Relaxed structures from a DFT study of amorphous Ir65P35; melt-quenched

They can include metastable forms, forms that only their symmetry keeps from distorting, and reference structures, such as a clean host or a free molecule. Many lattices were held, and may come from another functional. Learned potentials proposed many of the starting structures, and made any amorphous part.

A cell of the glass (91 Ir and 49 P atoms), relaxed in PBEsol with its volume free:
140
Lattice="12.8538 0 0 0 12.8538 0 0 0 12.8538" pbc="T T T"
Ir 0.35 1.011 0.124
Ir 8.843 2.299 0.183
P 11.258 2.784 0.151
Ir 2.678 7.987 0.248
P 7.75 4.27 0.307
Ir 3.888 0.179 0.433
Ir 5.327 10.7 0.455
Ir 12.177 10.178 0.55
Ir 4.116 2.807 0.699
Ir 2.939 5.257 0.808
P 3.181 10.102 0.911
P 6.423 12.603 0.919
P 4.739 6.664 1.028
P 10.019 7.044 1.208
Ir 10.588 12.372 1.237
P 0.695 8.411 1.306
Ir 1.696 11.702 1.296
Ir 5.654 4.689 1.716
P 0.872 5.423 1.726
Ir 0.035 3.214 1.751
P 6.819 9.5 1.774
Ir 2.214 1.522 1.981
Ir 8.397 5.64 2.02
P 10.537 9.114 1.981
Ir 8.223 0.434 2.144
Ir 4.521 8.723 2.206
Ir 5.598 1.367 2.292
Ir 10.428 2.099 2.276
Ir 8.842 10.586 2.296
Ir 11.278 5.526 2.361
Ir 7.75 2.969 2.478
P 12.461 11.41 2.464
Ir 12.595 0.772 2.829
Ir 3.182 3.833 3.012
P 9.698 4.073 3.269
Ir 0.427 7.283 3.263
Ir 1.113 9.916 3.348
P 7.723 7.004 3.722
P 4.704 5.376 3.799
P 3.343 9.966 3.83
Ir 2.688 12.365 3.762
Ir 10.764 11.743 3.901
Ir 0.879 4.737 4.008
Ir 6.581 8.912 3.953
P 8.297 12.079 4.076
P 5.019 12.748 4.072
Ir 6.882 4.792 4.171
P 11.137 6.816 4.194
Ir 11.317 9.106 4.205
Ir 1.437 2.18 4.347
Ir 11.652 3.087 4.448
Ir 9.489 1.148 4.572
Ir 4.131 1.976 4.599
Ir 4.141 7.389 4.572
Ir 6.819 1.428 4.692
P 1.97 6.718 4.957
Ir 9.008 10.169 5.121
Ir 12.171 0.519 5.424
Ir 9.282 7.459 5.37
P 0.361 9.783 5.444
Ir 6.522 11.526 5.389
P 5.749 3.306 5.541
Ir 9.298 3.795 5.502
Ir 3.073 4.794 5.602
P 1.619 0.334 5.697
Ir 4.611 9.799 5.684
P 8.067 5.636 5.946
Ir 11.359 5.484 5.991
Ir 0.28 7.621 6.185
Ir 3.921 12.483 6.235
Ir 11.422 10.913 6.337
P 11.632 2.386 6.639
Ir 0.544 3.791 6.563
P 5.183 7.619 6.605
Ir 7.155 8.899 6.589
P 8.832 0.811 6.731
Ir 2.796 2.182 6.874
Ir 7.498 2.624 7.096
Ir 9.669 9.101 7.45
P 3.244 10.462 7.403
Ir 6.294 0.278 7.481
P 10.571 6.935 7.535
Ir 4.904 4.069 7.579
Ir 1.002 9.981 7.626
Ir 8.606 11.516 7.569
P 2.809 4.979 7.839
Ir 6.953 6.16 7.829
Ir 10.835 0.641 7.945
Ir 1.79 12.613 7.932
Ir 10.103 3.354 8.137
P 12.493 11.84 8.166
P 4.473 1.465 8.256
P 1.062 7.616 8.319
Ir 5.213 9.436 8.282
P 12.168 4.338 8.445
Ir 4.531 6.649 8.619
P 7.75 4.218 8.658
P 8.154 7.945 8.724
P 6.675 11.153 8.734
Ir 11.842 8.325 8.82
Ir 4.29 11.962 8.958
Ir 1.448 3.567 9.093
Ir 10.759 10.744 9.13
Ir 9.367 5.929 9.176
Ir 2.881 8.714 9.286
P 1.637 1.395 9.504
Ir 6.152 2.549 9.538
Ir 2.039 6.157 9.714
P 4.823 4.604 9.929
Ir 9.185 12.706 9.876
P 10.019 1.963 9.96
Ir 12.053 5.963 10.05
Ir 12.779 0.063 10.169
P 7.196 0.725 10.327
P 4.926 8.173 10.34
Ir 6.979 9.199 10.266
Ir 1.942 11.017 10.324
Ir 3.704 1.335 10.501
Ir 8.539 3.664 10.734
P 11.176 9.101 10.948
Ir 6.12 11.679 10.962
P 0.908 4.636 11.103
P 10.252 4.992 11.186
P 1.822 8.952 11.227
P 3.784 11.945 11.246
Ir 3.077 3.91 11.323
Ir 4.325 6.332 11.53
Ir 10.316 11.077 11.696
Ir 10.882 0.936 11.751
Ir 10.209 7.142 11.803
P 8.179 8.054 11.839
Ir 5.931 4.063 11.878
Ir 0.014 7.85 11.98
P 0.618 11.683 12.072
Ir 6.098 1.457 12.236
P 2.339 1.9 12.36
Ir 8.373 12.686 12.389
Ir 12.084 4.937 12.614
Ir 7.918 10.149 12.632
Ir 6.033 8.151 12.694

A cell of the glass (91 Ir and 49 P atoms), relaxed in PBEsol with its volume free:
140
Lattice="12.8543 0 0 0 12.8543 0 0 0 12.8543" pbc="T T T"
Ir 12.778 0.969 0.036
Ir 0.14 4.82 0.03
Ir 9.534 11.797 0.301
Ir 3.597 11.188 0.546
Ir 2.53 6.077 0.642
Ir 1.052 8.421 0.709
P 12.053 9.726 0.667
P 4.765 5.462 0.841
Ir 9.898 9.056 0.761
P 5.437 2.228 0.968
Ir 2.116 3.403 0.996
Ir 0.96 11.211 0.959
Ir 6.608 6.883 1.066
Ir 9.231 1.384 1.154
Ir 11.341 3.054 1.238
Ir 6.255 10.632 1.307
P 11.18 0.116 1.448
Ir 2.35 0.77 1.389
Ir 9.382 6.627 1.393
Ir 8.824 4.04 1.673
P 11.385 5.362 1.711
Ir 5.204 0.214 1.847
Ir 6.228 4.085 1.867
P 8.407 10.919 2.012
P 0.482 2.402 2.256
P 2.511 7.565 2.358
Ir 0.66 6.115 2.481
Ir 8.017 8.683 2.537
Ir 11.305 10.924 2.495
P 4.218 10.606 2.69
Ir 3.627 4.647 2.845
Ir 11.406 8.072 3.013
P 8.913 2.306 3.205
P 6.032 7.558 3.205
Ir 2.203 9.647 3.151
P 0.644 11.388 3.199
Ir 11.014 1.406 3.324
P 9.261 5.605 3.454
P 3.232 0.785 3.552
Ir 0.977 0.668 3.777
P 6.168 0.789 3.816
P 1.565 4.526 3.921
Ir 6.029 9.785 3.884
P 5.366 3.762 4.009
Ir 11.458 5.363 4.057
P 9.588 8.441 4.208
Ir 9.012 10.737 4.164
Ir 7.785 4.069 4.369
Ir 4.66 12.081 4.461
Ir 12.825 3.02 4.579
Ir 2.327 7.163 4.6
P 12.802 7.198 4.561
Ir 5.061 6.169 4.713
Ir 7.78 6.873 4.651
Ir 12.56 10.026 4.811
P 9.758 12.826 4.819
Ir 7.916 1.398 5.036
Ir 4.533 1.906 5.121
Ir 3.698 9.605 5.374
Ir 11.879 0.296 5.514
Ir 3.171 4.463 5.629
P 7.43 10.133 5.783
Ir 2.008 1.84 5.959
Ir 0.539 5.333 6.103
P 1.626 9.967 6.116
Ir 11.033 3.946 6.251
Ir 5.849 4.084 6.327
P 3.96 7.523 6.25
P 8.771 3.876 6.438
Ir 6.103 8.373 6.455
Ir 9.088 8.522 6.472
Ir 8.36 12.015 6.518
Ir 1.216 12.175 6.495
P 6.752 6.184 6.576
Ir 0.39 8.031 6.602
P 4.563 11.268 6.646
Ir 6.026 0.236 6.72
P 11.272 9.343 6.754
Ir 10.003 1.61 6.984
Ir 12.625 2.061 7.304
Ir 3.447 0.285 7.429
P 2.413 3.407 7.449
Ir 7.463 2.303 7.589
Ir 2.516 6.511 7.577
P 12.108 12.217 7.603
P 11.832 5.415 7.851
P 8.949 6.937 8.172
Ir 7.789 5.023 8.256
Ir 11.116 7.497 8.31
P 5.342 3.421 8.373
Ir 1.269 10.097 8.427
P 9.067 11.057 8.448
P 6.242 9.11 8.695
Ir 0.781 4.117 8.842
Ir 11.274 10.495 8.754
Ir 5.314 11.307 8.832
Ir 11.045 3.492 8.924
P 2.636 8.32 8.977
P 3.006 11.476 9.008
Ir 7.746 12.831 9.031
Ir 5.421 1.279 9.131
P 9.137 1.865 9.152
P 3.505 5.546 9.345
Ir 8.612 8.987 9.269
Ir 11.377 0.717 9.351
P 0.606 1.706 9.472
Ir 3.387 3.221 9.487
Ir 0.548 7.795 9.696
Ir 2.609 0.73 10.003
Ir 4.246 9.218 10.172
Ir 6.357 3.86 10.398
Ir 11.892 5.679 10.399
P 5.4 5.909 10.407
Ir 9.212 6.452 10.442
Ir 8.97 3.729 10.479
P 0.093 9.876 10.494
Ir 6.621 7.757 10.606
P 6.842 11.6 10.731
Ir 1.74 5.619 10.81
Ir 2.128 10.904 11.059
Ir 9.297 0.98 11.298
P 5.783 1.599 11.34
Ir 1.246 2.918 11.331
Ir 4.74 12.383 11.334
Ir 11.411 2.754 11.426
P 11.314 12.654 11.447
P 9.591 8.39 11.462
Ir 10.993 10.301 11.51
Ir 3.958 4.577 11.774
Ir 7.956 9.982 11.844
P 0.304 7.023 11.909
P 1.859 0.09 12.087
Ir 4.455 7.488 12.218
Ir 3.735 2.023 12.303
Ir 7.786 5.253 12.346
Ir 10.313 4.901 12.405
P 2.964 9.197 12.403
Ir 7.385 2.656 12.58
Ir 7.131 12.813 12.709
P 6.221 8.802 12.795

A cell of the glass (91 Ir and 49 P atoms), relaxed in PBEsol with its volume free:
140
Lattice="12.8219 0 0 0 12.8219 0 0 0 12.8219" pbc="T T T"
P 8.811 3.866 0.017
Ir 8.745 1.549 0.445
P 10.296 6.917 0.364
Ir 7.25 7.488 0.377
Ir 6.821 10.323 0.38
P 3.42 6.738 0.469
P 4.76 3.706 0.598
P 1.106 7.97 0.572
Ir 11.742 8.602 0.668
Ir 11.264 0.67 0.76
Ir 10.752 4.732 0.855
Ir 1.942 11.475 0.87
P 7.247 12.67 0.878
P 0.914 4.577 1.063
Ir 6.957 3.465 1.28
Ir 10.566 10.781 1.321
P 2.703 0.728 1.443
P 12.543 11.784 1.578
P 7.016 5.673 1.7
Ir 12.751 6.444 1.928
Ir 4.523 10.946 1.914
Ir 4.71 1.651 2.069
Ir 5.047 6.988 2.073
P 12.451 1.839 2.28
Ir 1.871 2.717 2.285
Ir 9.114 6.554 2.315
Ir 8.282 9.195 2.316
P 5.965 9.141 2.389
Ir 2.351 7.592 2.495
Ir 10.094 2.187 2.646
P 2.542 9.906 2.705
Ir 7.421 1.303 2.773
Ir 4.807 4.277 2.857
Ir 7.066 11.479 2.854
Ir 12.376 4.018 3.016
P 9.944 4.503 3.057
Ir 10.791 8.807 3.143
Ir 1.031 11.501 3.453
P 5.266 12.755 3.564
Ir 9.416 10.977 3.844
P 9.588 0.388 3.912
Ir 8.076 3.568 3.895
P 2.715 4.266 3.874
Ir 6.627 5.924 3.946
Ir 4.279 8.83 3.941
P 8.075 7.721 4.122
Ir 1.118 5.905 4.21
Ir 11.117 6.129 4.195
P 12.11 10.288 4.223
Ir 0.38 1.568 4.366
Ir 5.606 2.213 4.493
Ir 4.042 6.21 4.573
Ir 3.576 11.484 4.559
P 2.095 0.284 5.015
Ir 12.447 8.24 5.141
Ir 11.5 12.33 5.093
Ir 7.615 12.814 5.178
P 3.702 1.641 5.561
Ir 9.71 1.991 5.617
Ir 2.227 7.864 5.631
Ir 9.772 8.122 5.606
Ir 12.444 4.067 5.667
Ir 3.741 3.844 5.913
Ir 6.513 4.209 5.897
Ir 9.393 4.599 5.996
P 3.627 9.708 6.024
Ir 1.274 10.471 6.016
P 11.856 1.913 6.225
Ir 5.918 8.992 6.176
Ir 8.593 10.424 6.296
Ir 7.491 6.74 6.364
P 6.367 11.166 6.386
P 10.835 6.316 6.469
P 5.057 6.834 6.595
Ir 4.853 12.791 6.663
P 1.623 4.225 6.781
Ir 0.715 0.235 6.879
P 10.513 11.429 6.881
Ir 0.272 6.254 7.025
Ir 6.564 1.868 7.056
P 0.637 8.57 7.14
P 8.52 0.879 7.232
Ir 3.025 5.945 7.433
P 7.819 4.816 7.698
P 8.509 8.471 7.651
Ir 3.026 1.763 7.817
Ir 0.299 2.776 8.003
Ir 3.745 8.509 8.01
Ir 11.173 4.78 8.229
Ir 5.535 5.176 8.236
P 1.144 11.159 8.177
Ir 8.883 2.912 8.323
Ir 7.027 10.174 8.478
Ir 8.985 12.011 8.601
Ir 11.763 11.568 8.723
P 4.12 12.366 8.714
P 4.348 3.231 8.877
P 1.353 0.88 9.058
Ir 6.359 12.792 9.068
Ir 7.786 6.599 9.186
Ir 0.13 7.798 9.191
Ir 0.839 5.049 9.349
P 10.841 2.891 9.43
P 5.403 8.942 9.404
P 11.458 9.43 9.436
Ir 6.447 2.706 9.549
Ir 2.812 10.818 9.643
P 2.186 8.566 9.672
P 9.871 5.851 9.795
Ir 9.208 9.071 9.759
Ir 3.441 5.03 9.88
Ir 12.16 1.196 10.08
Ir 4.195 1.237 10.284
Ir 1.956 2.854 10.33
Ir 5.117 6.929 10.29
P 10.401 12.559 10.442
Ir 8.596 1.265 10.57
Ir 8.353 4.28 10.696
Ir 5.542 10.701 10.797
Ir 10.876 7.472 11.036
P 7.85 10.449 10.98
P 6.395 0.961 11.126
P 12.645 6.07 11.079
Ir 1.777 0.241 11.229
Ir 1.972 6.868 11.268
Ir 5.532 4.407 11.411
P 6.999 6.177 11.4
Ir 11.347 10.497 11.451
Ir 10.568 2.801 11.699
P 0.676 11.129 11.68
Ir 0.122 3.931 11.904
Ir 2.111 9.41 11.911
P 0.033 1.577 12.22
Ir 9.105 11.899 12.29
Ir 2.816 4.65 12.494
Ir 4.841 8.424 12.479
Ir 9.182 9.082 12.539
P 3.978 10.581 12.48
Ir 3.33 2.076 12.589
Ir 5.157 12.748 12.737
